Relaxed surfaces of Zr4CoAg (P4/mmm)

Miller indices refer to the conventional cell with roughly a = 3.2 Å, c = 11.4 Å. A slab's termination, or an adsorbate's site, needn't be the most stable one. Unless it was free, the lattice is the bulk crystal's, which may come from another functional.

A (110) slab (8 Ag, 8 Co and 32 Zr atoms), relaxed in r2SCAN:
48
Lattice="4.5626 0 0 0 23.0363 0 0 0 21.8439" pbc="T T F"
Zr 2.281 1.545 7.522
Zr 2.281 9.973 7.522
Zr 2.281 13.063 7.522
Zr 2.281 21.491 7.522
Zr 0 3.764 7.566
Zr 0 7.754 7.566
Zr 0 15.282 7.566
Zr 0 19.272 7.566
Co 0 0 7.693
Ag 2.281 5.759 7.664
Co 0 11.518 7.693
Ag 2.281 17.277 7.664
Co 2.281 0 9.693
Co 2.281 11.518 9.693
Zr 0 1.624 9.765
Zr 2.281 3.735 9.765
Ag 0 5.759 9.828
Zr 2.281 7.783 9.765
Zr 0 9.894 9.765
Zr 0 13.142 9.765
Zr 2.281 15.253 9.765
Ag 0 17.277 9.828
Zr 2.281 19.301 9.765
Zr 0 21.413 9.765
Ag 2.281 5.759 12.016
Ag 2.281 17.277 12.016
Zr 2.281 1.624 12.079
Zr 0 3.735 12.079
Zr 0 7.783 12.079
Zr 2.281 9.894 12.079
Zr 2.281 13.142 12.079
Zr 0 15.253 12.079
Zr 0 19.301 12.079
Zr 2.281 21.413 12.079
Co 0 0 12.151
Co 0 11.518 12.151
Co 2.281 0 14.151
Ag 0 5.759 14.18
Co 2.281 11.518 14.151
Ag 0 17.277 14.18
Zr 0 1.545 14.322
Zr 2.281 3.764 14.277
Zr 2.281 7.754 14.277
Zr 0 9.973 14.322
Zr 0 13.063 14.322
Zr 2.281 15.282 14.277
Zr 2.281 19.272 14.277
Zr 0 21.491 14.322

A (110) slab with F added as an adsorbate (16 Ag, 16 Co, 1 F and 64 Zr atoms, net moment 1.6 μB), relaxed in r2SCAN with the first 48 atoms held:
97
Lattice="9.1252 0 0 0 23.0363 0 0 0 21.8439" pbc="T T F"
Zr 2.281 1.545 6.272
Zr 6.844 1.545 6.272
Zr 0 3.764 6.316
Zr 4.563 3.764 6.316
Zr 0 7.754 6.316
Zr 4.563 7.754 6.316
Zr 2.281 9.973 6.272
Zr 6.844 9.973 6.272
Zr 2.281 13.063 6.272
Zr 6.844 13.063 6.272
Zr 0 15.282 6.316
Zr 4.563 15.282 6.316
Zr 0 19.272 6.316
Zr 4.563 19.272 6.316
Zr 2.281 21.491 6.272
Zr 6.844 21.491 6.272
Co 0 0 6.443
Co 4.563 0 6.443
Ag 2.281 5.759 6.414
Ag 6.844 5.759 6.414
Co 0 11.518 6.443
Co 4.563 11.518 6.443
Ag 2.281 17.277 6.414
Ag 6.844 17.277 6.414
Co 2.281 0 8.443
Co 6.844 0 8.443
Co 2.281 11.518 8.443
Co 6.844 11.518 8.443
Zr 0 1.624 8.515
Zr 4.563 1.624 8.515
Zr 2.281 3.735 8.515
Zr 6.844 3.735 8.515
Zr 2.281 7.783 8.515
Zr 6.844 7.783 8.515
Zr 0 9.894 8.515
Zr 4.563 9.894 8.515
Zr 0 13.142 8.515
Zr 4.563 13.142 8.515
Zr 2.281 15.253 8.515
Zr 6.844 15.253 8.515
Zr 2.281 19.301 8.515
Zr 6.844 19.301 8.515
Zr 0 21.413 8.515
Zr 4.563 21.413 8.515
Ag 0 5.759 8.578
Ag 4.563 5.759 8.578
Ag 0 17.277 8.578
Ag 4.563 17.277 8.578
Zr 2.281 1.626 10.831
Zr 6.838 1.619 10.828
Zr 4.56 3.742 10.832
Zr 9.12 3.724 10.816
Ag 6.842 5.746 10.764
Ag 2.272 5.78 10.761
Zr 4.568 7.778 10.835
Zr 9.118 7.795 10.847
Zr 6.859 9.912 10.833
Zr 2.278 13.138 10.821
Zr 6.855 13.146 10.832
Zr 4.562 15.249 10.827
Zr 0.004 15.258 10.827
Ag 2.284 17.277 10.768
Ag 6.842 17.276 10.762
Zr 0 19.301 10.83
Zr 4.563 19.303 10.83
Zr 2.28 21.413 10.831
Zr 6.843 21.412 10.834
Co 9.124 0.003 10.903
Zr 2.272 9.87 10.865
Co 0.005 11.509 10.908
Co 4.571 11.531 10.896
Co 4.56 23.034 10.904
Co 6.843 0.007 12.904
Ag 9.077 5.724 12.883
Ag 4.549 5.778 12.946
Co 6.859 11.504 12.903
Co 2.296 11.585 12.865
Ag 0.006 17.281 12.93
Ag 4.558 17.274 12.924
Co 2.276 23.031 12.901
Zr 6.833 3.74 13.042
Zr 2.279 3.804 13.01
Zr 6.827 7.763 13
Zr 4.574 9.995 13.028
Zr 2.281 15.278 13.031
Zr 6.848 15.294 13.035
Zr 2.284 19.275 13.034
Zr 6.841 19.266 13.032
Zr 0 1.55 13.07
Zr 4.553 1.548 13.073
Zr 2.21 7.667 13.125
Zr 4.581 13.089 13.073
Zr 9.112 13.067 13.064
Zr 4.562 21.489 13.076
Zr 9.123 21.49 13.073
Zr 0.036 9.943 13.18
F 1.157 8.703 14.597
